Relaxed structures from a DFT study of the aqueous equilibrium [Ce(HO2)(H2O)7]³⁺ ⇌ [Ce(O2)(H2O)6]²⁺ + H2O + H⁺; ligand, in any protonation state: peroxide

They can include metastable forms and fragments. Learned potentials proposed many of the starting structures.

A dissolved species (1 Ce, 12 H and 8 O atoms, charge +2, singlet), relaxed in B3LYP-D4 in a continuum of water:
21
pbc="F F F"
Ce 0.188 0.471 0.196
O -1.891 1.508 1.19
O -0.642 2.212 1.231
O 2.139 1.161 0.116
O -1.588 -1.278 -0.188
O 0.146 -0.253 2.59
O 1.458 -1.704 0.568
O -0.701 1.924 -1.657
O 0.714 -0.492 -2.086
H 1.293 -1.27 -2.051
H -0.604 0.032 3.138
H 2.322 -1.756 0.128
H -2.232 -1.411 0.526
H 2.96 0.784 -0.241
H -0.269 1.892 -2.526
H -2.396 1.954 0.481
H 0.27 -1.199 2.768
H -1.292 -2.165 -0.449
H 0.98 -2.506 0.3
H -0.791 2.866 -1.437
H -0.064 -0.771 -2.598

A dissolved species (1 Ce, 8 H and 6 O atoms, charge +2, singlet), relaxed in B3LYP-D4 in a continuum of water:
15
pbc="F F F"
Ce 0.084 0.226 -0.166
O 1.481 1.792 0.029
O 0.937 1.803 -1.279
O 0.775 0.009 2.211
O -0.842 -0.264 -2.392
O -2.03 0.928 0.847
O 1.458 -1.761 -0.504
H 0.228 -0.512 2.822
H 1.047 0.803 2.701
H -1.323 -1.094 -2.551
H -0.334 -0.082 -3.2
H -2.02 1.174 1.788
H -2.556 1.61 0.394
H 2.022 -2.079 0.221
H 1.073 -2.551 -0.921

A dissolved species (1 Ce, 10 H and 7 O atoms, charge +2, singlet), relaxed in B3LYP-D4 in a continuum of water:
18
pbc="F F F"
Ce 0.107 -0.27 -0.567
O 1.165 -2.177 -0.422
O 2.315 -1.328 -0.55
O -1.838 1.23 -0.266
O -0.259 -0.168 -2.606
O 0.279 -0.074 1.927
O 1.582 1.675 -0.291
O -1.62 -1.91 0.051
H 0.239 0.824 2.296
H -2.491 -1.561 0.303
H -0.039 0.609 -3.15
H -2.044 1.869 -0.969
H 2.41 1.578 0.207
H 2.705 -1.304 0.348
H 1.189 2.516 -0.001
H -0.36 -0.6 2.437
H -1.922 1.714 0.573
H -1.419 -2.623 0.68

A dissolved species (1 Ce, 12 H and 8 O atoms, charge +2, singlet), relaxed in B3LYP-D4 in a continuum of water:
21
pbc="F F F"
Ce 0.496 -0.191 -0.056
O 0.877 -0.116 -2.205
O -0.276 -0.956 -2.351
O 2.301 -0.407 0.958
O -0.05 1.014 2.101
O 1.471 2.071 -0.516
O -1.554 -1.282 0.884
O -1.475 1.338 -0.641
O 0.845 -2.658 -0.273
H -0.974 -0.347 -2.664
H 2.402 -0.712 1.876
H 0.688 1.488 2.518
H -0.775 1.657 2.04
H 0.961 2.658 -1.099
H 1.684 2.601 0.27
H -2.27 -0.687 1.16
H -1.975 -1.966 0.338
H -1.337 1.946 -1.385
H -2.299 0.864 -0.84
H 0.112 -3.184 -0.633
H 1.147 -3.129 0.52

A dissolved species (1 Ce, 12 H and 8 O atoms, charge +2, singlet), relaxed in B3LYP-D4 in a continuum of water:
21
pbc="F F F"
Ce -0.215 0.297 0.469
O -0.294 1.214 2.393
O -0.708 2.148 1.405
O -1.499 -1.671 1.363
O -0.375 1.988 -1.416
O 1.373 -1.13 1.843
O -2.503 0.184 -0.587
O 2.098 1.092 0.007
O 0.544 -1.262 -1.396
H 2.028 -0.649 2.374
H -0.959 -2.336 1.82
H 2.26 1.552 -0.832
H -2.826 -0.671 -0.914
H -0.032 1.697 -2.276
H -0.145 -1.655 -1.958
H -2.609 0.807 -1.324
H 2.829 0.462 0.118
H 1.87 -1.813 1.364
H 0.047 2.845 -1.242
H 1.225 -0.933 -2.006
H -2.109 -2.168 0.795

A dissolved species (1 Ce, 14 H and 9 O atoms, charge +2, singlet), relaxed in B3LYP-D4 in a continuum of water:
24
pbc="F F F"
Ce 0.163 0.229 -0.462
O -0.575 0.977 -2.334
O 0.778 0.571 -2.483
O 0.421 2.758 -0.342
O -0.851 -1.849 -1.596
O -0.074 -1.668 1.27
O -2.329 0.486 -0.182
O 2.328 0.836 0.773
O -0.404 1.153 1.922
O 2.047 -1.448 -0.891
H 0.499 3.184 0.526
H -0.265 3.25 -0.82
H -1.315 -2.452 -0.994
H -1.496 -1.625 -2.286
H 0.138 -2.557 0.943
H -0.942 -1.749 1.696
H -2.702 0.165 0.656
H -2.882 0.101 -0.881
H 2.152 1.307 1.604
H 2.936 0.116 1.007
H -0.604 0.5 2.611
H -1.144 1.781 1.94
H 1.788 -2.103 -1.559
H 2.332 -1.966 -0.12

A dissolved species (1 Ce, 10 H and 7 O atoms, charge +2, singlet), relaxed in B3LYP-D4 in a continuum of water:
18
pbc="F F F"
Ce -0.551 0.141 0.267
O -2.262 1.349 0.633
O -2.599 -0.018 0.813
O 1.815 -0.518 -0.405
O -0.816 -2.299 0.538
O 0.252 2.416 -0.331
O 0.516 0.19 2.488
O -0.802 -0.173 -2.167
H 2.551 -0.179 0.131
H 2.087 -0.406 -1.331
H -1.679 -2.742 0.566
H -0.191 -2.929 0.144
H 1.005 2.486 -0.941
H -0.396 3.077 -0.628
H 0.923 -0.622 2.835
H 1.148 0.907 2.668
H -0.291 0.396 -2.767
H -0.711 -1.077 -2.512

A dissolved species (1 Ce, 12 H and 8 O atoms, charge +2, singlet), relaxed in B3LYP-D4 in a continuum of water:
21
pbc="F F F"
Ce 0.464 -0.125 0.388
O 1.809 -1.212 1.634
O 2.546 -0.314 0.813
O 0.748 2.294 1.029
O -0.906 -2.148 1.082
O 0.648 -1.817 -1.448
O -1.618 0.397 -0.986
O -1.148 0.545 2.196
O 1.546 1.046 -1.588
H -0.04 2.861 1.071
H 1.384 2.77 0.47
H -0.456 -3.005 1.012
H -1.754 -2.259 0.621
H 0.81 -1.472 -2.341
H -0.077 -2.456 -1.535
H -1.514 0.485 -1.948
H -2.145 1.165 -0.708
H -1.591 1.409 2.169
H -1.841 -0.102 2.407
H 0.932 1.404 -2.25
H 2.202 0.534 -2.089

A dissolved species (1 Ce, 10 H and 7 O atoms, charge +2, singlet), relaxed in B3LYP-D4 in a continuum of water:
18
pbc="F F F"
Ce -0.183 0.481 0.256
O -0.969 2.275 1.083
O 0.076 2.587 0.175
O 1.511 -0.099 1.935
O -2.082 -0.355 1.605
O 0.495 -1.887 -0.391
O -1.635 0.147 -1.696
O 1.549 0.851 -1.513
H 1.375 -2.207 -0.133
H 2.293 -0.607 1.662
H -1.222 -0.024 -2.559
H -2.457 -1.232 1.418
H 2.218 0.158 -1.638
H 0.374 -2.159 -1.315
H 1.842 0.627 2.49
H -2.371 -0.483 -1.618
H 2.025 1.697 -1.549
H -2.836 0.229 1.79

A dissolved species (1 Ce, 14 H and 9 O atoms, charge +2, singlet), relaxed in B3LYP-D4 in a continuum of water:
24
pbc="F F F"
Ce 0.054 -0.16 -0.465
O 1.602 -1.65 -0.904
O 2.478 -0.771 -0.188
O -1.16 2.139 -0.51
O -2.047 -0.091 0.958
O 1.015 1.525 1.211
O -1.045 -0.13 -2.256
O 0.566 -1.378 1.801
O 1.512 1.354 -1.887
O -1.018 -2.462 -0.618
H 0.37 1.917 1.822
H 0.39 -0.827 2.581
H -0.709 -3.155 -0.013
H -1.07 -0.912 -2.833
H -1.621 2.283 -1.352
H 2.168 1.871 -1.392
H 2.525 -1.169 0.706
H -2.295 0.819 1.193
H 1.016 1.998 -2.417
H 0.101 -2.214 1.966
H -0.568 2.902 -0.41
H -1.987 -2.477 -0.562
H 1.722 1.171 1.774
H -2.001 -0.581 1.795

A dissolved species (1 Ce, 12 H and 8 O atoms, charge +2, singlet), relaxed in B3LYP-D4 in a continuum of water:
21
pbc="F F F"
Ce 0.451 0.253 0.328
O 2.327 0.782 1.194
O 1.671 1.955 0.726
O -0.84 1.97 -1.021
O -1.12 1.412 1.903
O -1.198 -1.122 -1.059
O 1.544 0.316 -1.92
O -0.404 -1.349 2.092
O 1.742 -1.917 0.162
H 2.6 -1.856 -0.288
H -1.604 -1.895 -0.632
H -0.731 1.912 -1.984
H 1.697 1.198 -2.297
H -2.017 1.052 2.001
H -1.339 -1.287 2.347
H 1.137 -0.209 -2.629
H -1.233 2.364 1.746
H -1.798 2.012 -0.866
H -0.238 -2.292 1.93
H 1.28 -2.662 -0.257
H -1.928 -0.636 -1.476

A dissolved species (1 Ce, 12 H and 8 O atoms, charge +2, singlet), relaxed in B3LYP-D4 in a continuum of water:
21
pbc="F F F"
Ce -0.216 0.297 0.466
O -0.29 1.204 2.395
O -0.711 2.142 1.412
O -1.52 -1.655 1.363
O -0.388 1.988 -1.415
O 1.378 -1.13 1.832
O -2.497 0.172 -0.601
O 2.095 1.099 0.004
O 0.541 -1.251 -1.409
H 2.075 -0.652 2.311
H -1.016 -2.22 1.972
H 2.251 1.568 -0.831
H -2.907 -0.685 -0.802
H -0.005 1.717 -2.265
H -0.148 -1.604 -1.996
H -2.591 0.709 -1.405
H 2.828 0.469 0.103
H 1.83 -1.847 1.358
H -0.012 2.864 -1.226
H 1.244 -0.925 -1.995
H -1.941 -2.26 0.73

A dissolved species with 12 outer waters (1 Ce, 38 H and 21 O atoms, charge +2, singlet), relaxed in B3LYP-D4 in a continuum of water:
60
pbc="F F F"
Ce -0.878 1.066 -1.624
O -1.896 2.137 -3.162
O -0.784 1.467 -3.744
O 0.868 2.827 -1.683
O -2.104 -0.922 -2.526
O -0.758 -0.868 0.134
O -3.233 1.45 -0.778
O 1.634 1.3 1.502
O -0.77 2.125 0.687
O 0.983 -0.403 -2.377
H 1.746 2.697 -1.25
H 0.488 3.639 -1.263
H -1.602 -1.747 -2.434
H -2.982 -1.082 -2.093
H -0.367 -1.668 -0.306
H -0.179 -0.665 0.886
H -3.263 1.441 0.203
H -3.826 0.714 -1.046
H 1.538 0.808 2.366
H 1.768 0.596 0.847
H 0.108 1.855 1.079
H -1.473 1.811 1.295
H 0.732 -1.337 -2.187
H 1.842 -0.277 -1.896
O 2.741 -3.895 -0.945
H 3.077 -3.8 -0.041
H 3.352 -3.359 -1.511
O -1.372 0.539 4.266
H -1.354 1.312 4.851
H -1.916 0.816 3.496
O 3.259 2.478 -0.375
H 2.908 2.326 0.528
H 3.927 3.176 -0.304
O -3.016 1.131 2.038
H -3.234 0.177 1.881
H -3.8 1.534 2.443
O -0.53 4.712 -0.275
H -0.724 3.913 0.265
H -0.052 5.312 0.316
O 1.449 -2.446 1.999
H 1.951 -2.143 1.226
H 0.627 -2.798 1.623
O 0.296 -2.868 -1.339
H -0.266 -3.578 -1.684
H 1.184 -3.282 -1.152
O -3.224 -1.436 1.214
H -2.305 -1.369 0.855
H -3.233 -2.204 1.804
O -4.431 -1.008 -1.189
H -4.189 -1.326 -0.286
H -5.266 -1.433 -1.433
O 3.378 -0.162 -1.106
H 3.395 -0.619 -0.251
H 3.501 0.794 -0.892
O 1.219 -0.206 3.674
H 0.277 0.004 3.878
H 1.208 -1.047 3.165
O 4.254 -2.314 -2.608
H 4.105 -1.444 -2.178
H 5.213 -2.453 -2.579

A dissolved species with 12 outer waters (1 Ce, 38 H and 21 O atoms, charge +2, singlet), relaxed in B3LYP-D4 in a continuum of water:
60
pbc="F F F"
Ce 0.72 0.323 -1.678
O 0.026 1.165 -3.581
O 1.371 0.708 -3.691
O 0.934 2.86 -1.515
O -0.364 -1.702 -2.782
O 0.422 -1.643 0.014
O -1.788 0.645 -1.432
O 2.885 0.924 -0.486
O 0.122 1.009 0.611
O 2.576 -1.411 -2.088
H 1.386 3.134 -0.683
H 0.004 3.184 -1.423
H -1.056 -2.188 -2.28
H -0.78 -1.452 -3.642
H 0.418 -2.575 -0.301
H -0.49 -1.476 0.354
H -2.078 0.027 -0.702
H -2.274 0.376 -2.226
H 2.79 1.708 0.102
H 3.129 0.163 0.086
H 0.715 0.767 1.358
H -0.636 1.496 1.007
H 2.183 -2.197 -2.499
H 2.924 -1.709 -1.22
O -2.197 -3.261 -1.299
H -1.44 -3.835 -1.045
H -2.804 -3.831 -1.795
O -2.509 -0.282 3.052
H -3.131 -0.459 3.774
H -1.659 -0.738 3.297
O 0.287 -4.32 -0.692
H 0.493 -4.946 0.02
H 0.774 -4.645 -1.466
O -2.236 -1.143 0.469
H -2.578 -0.993 1.377
H -2.569 -1.986 0.106
O 1.609 0.565 2.881
H 2.571 0.489 2.794
H 1.422 1.495 3.146
O -1.77 2.197 2.154
H -2.137 1.368 2.552
H -2.531 2.724 1.869
O 0.676 3.126 3.052
H -0.259 2.916 2.82
H 0.644 3.767 3.778
O -1.295 -0.614 -5.128
H -2.247 -0.433 -5.15
H -0.892 0.169 -4.674
O -0.111 -1.508 3.425
H 0.548 -0.788 3.283
H -0.029 -2.064 2.635
O -1.744 3.414 -1.205
H -1.906 2.443 -1.201
H -1.915 3.699 -0.295
O 3.089 -1.562 0.648
H 2.121 -1.667 0.772
H 3.523 -2.064 1.353
O 2.332 3.293 0.83
H 2.962 4.024 0.918
H 1.767 3.315 1.638
